Relaxed crystal structures

Al2TeO6 (P42/mnm), relaxed in r2SCAN+rVV10:
{"group": "P4_2/mnm", "cell": {"a": 4.444, "c": 8.717}, "sites": [["Te", "2a", 0, 0, 0], ["Al", "4e", 0, 0, 0.3349], ["O", "4f", 0.3067, 0.3067, 0], ["O", "8j", 0.3035, 0.3035, 0.332]]}

AlGeAsO6 (P42nm), relaxed in r2SCAN+rVV10:
{"group": "P4_2nm", "cell": {"a": 4.362, "c": 8.502}, "sites": [["As", "2a", 0, 0, 0], ["Al", "2a", 0, 0, 0.3335], ["Ge", "2a", 0, 0, 0.6652], ["O", "4c", 0.3002, 0.3002, 0.9995], ["O", "4c", 0.3078, 0.3078, 0.3367], ["O", "4c", 0.3078, 0.3078, 0.6626]]}

AlAsO4 (R-3), relaxed in r2SCAN+rVV10:
{"group": "R-3", "cell": {"a": 4.756, "c": 20.426}, "sites": [["Al", "6c", 0, 0, 0.3324], ["As", "6c", 0, 0, 0.0882], ["O", "6c", 0, 0, 0.166], ["O", "18f", 0.3334, -0.0026, 0.0504]]}

Ga3Al2O6(AsO4) (R-3), relaxed in r2SCAN+rVV10:
{"group": "R-3", "cell": {"a": 4.877, "c": 46.535}, "sites": [["Ga", "6c", 0, 0, 0.3395], ["Ga", "6c", 0, 0, 0.0416], ["Ga", "6c", 0, 0, 0.7221], ["Al", "6c", 0, 0, 0.0993], ["Al", "6c", 0, 0, 0.4262], ["As", "6c", 0, 0, 0.8002], ["O", "6c", 0, 0, 0.8345], ["O", "18f", 0.3643, 0.3332, 0.0243], ["O", "18f", 0.297, -0.0178, 0.0728], ["O", "18f", -0.0019, 0.6536, 0.117]]}

Ga3Al2O6(AsO4) (R-3), relaxed in r2SCAN:
{"group": "R-3", "cell": {"a": 4.884, "c": 46.716}, "sites": [["Ga", "6c", 0, 0, 0.3407], ["Al", "6c", 0, 0, 0.0423], ["Al", "6c", 0, 0, 0.7183], ["Ga", "6c", 0, 0, 0.1002], ["Ga", "6c", 0, 0, 0.4224], ["As", "6c", 0, 0, 0.8003], ["O", "6c", 0, 0, 0.8344], ["O", "18f", 0.3571, 0.3224, 0.0243], ["O", "18f", 0.3081, 0.0036, 0.0698], ["O", "18f", -0.0012, 0.6455, 0.117]]}

Ga3Al2O6(AsO4) (C2/m), relaxed in r2SCAN+rVV10:
{"group": "C2/m", "cell": {"a": 14.844, "b": 5.805, "c": 8.319, "beta": 106.61}, "sites": [["Ga", "4i", 0.0661, 0, 0.3854], ["Ga", "4i", 0.3435, 0, 0.6597], ["Ga", "4i", 0.4323, 0, 0.0851], ["Al", "8j", 0.1526, 0.2441, 0.6957], ["As", "4i", 0.1499, 0, 0.0688], ["O", "4i", 0.0607, 0, 0.1536], ["O", "4i", 0.0632, 0, 0.6477], ["O", "4i", 0.2378, 0, 0.7343], ["O", "4i", 0.2509, 0, 0.2302], ["O", "4i", 0.4206, 0, 0.302], ["O", "4i", 0.4371, 0, 0.8615], ["O", "8j", 0.141, 0.2544, 0.4672], ["O", "8j", 0.1474, 0.229, 0.9407]]}

GaAlGeO5 (P-1), relaxed in r2SCAN+rVV10:
{"group": "P-1", "cell": {"a": 7.333, "b": 8.117, "c": 5.717, "alpha": 90.4, "beta": 100.98, "gamma": 105.95}, "sites": [["Al", "2i", 0.3201, 0.7031, 0.4564], ["Al", "2i", 0.2952, 0.6984, 0.9497], ["Ga", "2i", 0.1003, 0.3878, 0.6391], ["Ga", "2i", 0.1126, 0.9163, 0.1662], ["Ge", "2i", 0.3043, 0.0645, 0.7099], ["Ge", "2i", 0.2992, 0.3363, 0.1901], ["O", "2i", 0.1056, 0.1463, 0.1312], ["O", "2i", 0.1248, 0.6802, 0.1785], ["O", "2i", 0.2818, 0.4641, 0.9472], ["O", "2i", 0.2906, 0.9291, 0.946], ["O", "2i", 0.1053, 0.1524, 0.66], ["O", "2i", 0.1237, 0.6356, 0.6409], ["O", "2i", 0.2912, 0.4582, 0.4381], ["O", "2i", 0.2996, 0.9374, 0.4614], ["O", "2i", 0.5111, 0.2676, 0.2474], ["O", "2i", 0.5114, 0.2433, 0.7583]]}

Ga3Al2O6(AsO4) (Pmn21), relaxed in r2SCAN+rVV10:
{"group": "Pmn2_1", "cell": {"a": 5.658, "b": 8.283, "c": 8.323}, "sites": [["Al", "4b", 0.2424, 0.7285, 0], ["Ga", "2a", 0, 0.1026, 0.9167], ["Ga", "2a", 0, 0.3965, 0.1605], ["As", "2a", 0, -0.0026, 0.2869], ["Ga", "2a", 0, 0.4811, 0.7836], ["O", "2a", 0, 0.8763, 0.9607], ["O", "2a", 0, 0.6148, 0.0932], ["O", "2a", 0, 0.1144, 0.4564], ["O", "2a", 0, 0.3657, 0.5965], ["O", "2a", 0, 0.1378, 0.1431], ["O", "2a", 0, 0.3327, 0.9444], ["O", "4b", 0.2408, 0.8815, 0.2753], ["O", "4b", 0.2506, 0.6218, 0.8047]]}

AlGeAsO6 (Pmn21), relaxed in r2SCAN+rVV10:
{"group": "Pmn2_1", "cell": {"a": 2.831, "b": 4.402, "c": 13.151}, "sites": [["As", "2a", 0, 0.7414, 0], ["Al", "2a", 0, 0.7288, 0.3337], ["Ge", "2a", 0, 0.7849, 0.6781], ["O", "2a", 0, 0.0399, 0.1002], ["O", "2a", 0, 0.4598, 0.9042], ["O", "2a", 0, 0.0545, 0.4407], ["O", "2a", 0, 0.4237, 0.2318], ["O", "2a", 0, 0.0792, 0.7732], ["O", "2a", 0, 0.4459, 0.5672]]}

AlGeAsO6 (Pc), relaxed in r2SCAN+rVV10:
{"group": "Pc", "cell": {"a": 6.367, "b": 5.278, "c": 14.182, "beta": 137.93}, "sites": [["As", "2a", 0, 0.1609, 0.0833], ["Al", "2a", -0.0032, 0.8489, 0.2487], ["Ge", "2a", -0.0122, 0.1563, 0.4037], ["Al", "2a", 0.4948, 0.6782, 0.2445], ["Ge", "2a", 0.4971, 0.3422, 0.4135], ["As", "2a", 0.494, 0.635, 0.5782], ["O", "2a", 0.2613, 0.3921, 0.2235], ["O", "2a", 0.2575, 0.3813, 0.5546], ["O", "2a", 0.2683, 0.3861, 0.8958], ["O", "2a", 0.7199, 0.3958, 0.2608], ["O", "2a", 0.7297, 0.3845, 0.6017], ["O", "2a", 0.7349, 0.3798, 0.9366], ["O", "2a", 0.2142, 0.901, 0.2077], ["O", "2a", 0.2347, 0.8748, 0.5498], ["O", "2a", 0.235, 0.8851, 0.8809], ["O", "2a", 0.7663, 0.8933, 0.2789], ["O", "2a", 0.7553, 0.8736, 0.6095], ["O", "2a", 0.7683, 0.8913, 0.9462]]}

AlGeAsO6 (P1), relaxed in r2SCAN+rVV10:
{"group": "P1", "cell": {"a": 4.798, "b": 5.003, "c": 5.6, "alpha": 90.45, "beta": 89.37, "gamma": 117.18}, "sites": [["Al", "1a", 0.4513, 0, 0], ["Ge", "1a", -0.0007, 0.4568, 0.6877], ["As", "1a", 0.5558, 0.5531, 0.3327], ["O", "1a", 0.3949, 0.3029, 0.1141], ["O", "1a", 0.72, 0.1095, 0.7668], ["O", "1a", 0.9105, 0.5865, 0.4136], ["O", "1a", 0.0939, 0.7225, 0.9061], ["O", "1a", 0.3389, 0.4254, 0.5876], ["O", "1a", 0.5991, 0.8871, 0.2486]]}
